Relaxed structures: P4mm BaTiO3(100) on P4/nmm BiOI(001)

1 cell of BaTiO3(100) on 1 of BiOI(001), with [001] along [100]; the film is strained by +0.5% and −1.1% in the plane and +0.5% along its normal. The learned potential PET-MAD placed the film on the substrate, for up to three pairs of terminations. DFT then relaxed up to 6 Å on each side of the interface, with the rest of the substrate held and the rest of the film rigid, and the same atoms of each slab alone.

The interface (5 Ba, 4 Bi, 4 I, 19 O and 5 Ti atoms), relaxed in r2SCAN+rVV10:
37
Lattice="3.9947 0 0 0 3.9947 0 0 0 50.4" pbc="T T F"
I 1.996 0.003 6.877
Bi 3.992 1.995 8.735
O 0 0 9.953
O 1.997 1.996 9.952
Bi 1.997 0 11.172
I 0 1.997 13.015
I 1.997 0 16.117
Bi 0 1.997 17.96
O 0 0 19.185
O 1.998 1.998 19.186
Bi 1.997 0.001 20.391
I 0.001 1.998 22.273
Ba 1.993 1.962 25.641
O 3.959 3.994 25.621
O 3.968 2.004 27.533
Ti 0.017 3.938 27.506
O 1.954 3.985 27.532
O 3.955 0.002 29.571
Ba 1.997 1.959 29.561
O 1.921 0.024 31.539
O 3.95 2.042 31.54
Ti 0.057 3.891 31.54
O 3.95 0.004 33.538
Ba 2.003 1.952 33.538
O 1.921 0.024 35.537
O 3.95 2.042 35.537
Ti 0.057 3.891 35.538
O 3.95 0.004 37.536
Ba 2.003 1.952 37.536
O 1.915 0.011 39.52
O 3.948 2.044 39.52
Ti 0.057 3.892 39.503
O 3.947 0.009 41.513
Ba 1.999 1.955 41.592
Ti 0.062 3.893 43.396
O 1.87 0.04 43.517
O 3.916 2.088 43.518

The strained slab of P4mm BaTiO3(100) alone (5 Ba, 15 O and 5 Ti atoms), relaxed in r2SCAN+rVV10:
25
Lattice="3.9947 0 0 0 3.9947 0 0 0 32" pbc="T T F"
O 3.959 0.001 7.045
Ba 1.992 1.964 7.091
Ti 0.015 3.943 8.945
O 3.968 2.004 8.961
O 1.955 3.986 8.96
O 3.956 0.003 10.987
Ba 1.996 1.962 11
O 1.921 0.025 12.971
O 3.95 2.043 12.972
Ti 0.057 3.893 12.973
O 3.95 0.006 14.97
Ba 2.003 1.954 14.97
O 1.921 0.025 16.969
O 3.95 2.043 16.969
Ti 0.057 3.893 16.97
O 3.95 0.006 18.968
Ba 2.003 1.954 18.968
Ti 0.058 3.893 20.936
O 1.915 0.012 20.952
O 3.948 2.046 20.952
O 3.948 0.01 22.945
Ba 1.999 1.957 23.024
Ti 0.062 3.894 24.828
O 1.871 0.042 24.95
O 3.916 2.089 24.951

The interface (5 Ba, 4 Bi, 4 I, 19 O and 5 Ti atoms), relaxed in r2SCAN+rVV10:
37
Lattice="3.9947 0 0 0 3.9947 0 0 0 50.4" pbc="T T F"
I 1.996 0.003 7.066
Bi 3.992 1.995 8.924
O 0 0 10.141
O 1.997 1.996 10.141
Bi 1.997 0 11.361
I 0 1.997 13.204
I 1.997 0 16.306
Bi 0 1.997 18.149
O 3.994 0 19.366
O 1.997 1.998 19.367
Bi 1.989 0.009 20.585
I 3.994 1.996 22.404
O 2.06 1.876 25.424
O 0.112 3.923 25.424
Ti 0.251 1.738 25.53
Ba 2.183 3.799 27.341
O 0.135 1.854 27.417
Ti 0.244 1.744 29.427
O 2.102 1.848 29.414
O 0.141 3.881 29.414
O 0.139 1.848 31.399
Ba 2.187 3.796 31.399
Ti 0.241 1.74 33.399
O 2.105 1.868 33.398
O 0.139 3.885 33.398
O 0.139 1.848 35.396
Ba 2.187 3.796 35.397
Ti 0.241 1.74 37.396
O 2.105 1.868 37.395
O 0.139 3.885 37.396
O 0.143 1.847 39.372
Ba 2.184 3.799 39.366
Ti 0.204 1.779 41.423
O 2.132 1.836 41.409
O 0.153 3.854 41.409
O 0.143 1.846 43.319
Ba 2.182 3.8 43.277

The strained slab of P4mm BaTiO3(100) alone (5 Ba, 15 O and 5 Ti atoms), relaxed in r2SCAN+rVV10:
25
Lattice="3.9947 0 0 0 3.9947 0 0 0 32" pbc="T T F"
O 2.038 1.899 7.057
O 0.089 3.944 7.057
Ti 0.229 1.759 7.17
O 0.121 1.867 9.048
Ba 2.164 3.819 8.967
O 2.088 1.862 11.046
O 0.126 3.894 11.046
Ti 0.228 1.76 11.06
O 0.125 1.862 13.03
Ba 2.173 3.81 13.03
Ti 0.227 1.754 15.03
O 2.091 1.882 15.029
O 0.125 3.9 15.029
O 0.125 1.862 17.027
Ba 2.173 3.81 17.028
Ti 0.227 1.754 19.027
O 2.091 1.882 19.026
O 0.125 3.9 19.027
O 0.128 1.861 21.003
Ba 2.169 3.813 20.997
O 2.118 1.85 23.04
O 0.138 3.868 23.04
Ti 0.19 1.793 23.054
Ba 2.167 3.814 24.908
O 0.128 1.861 24.95
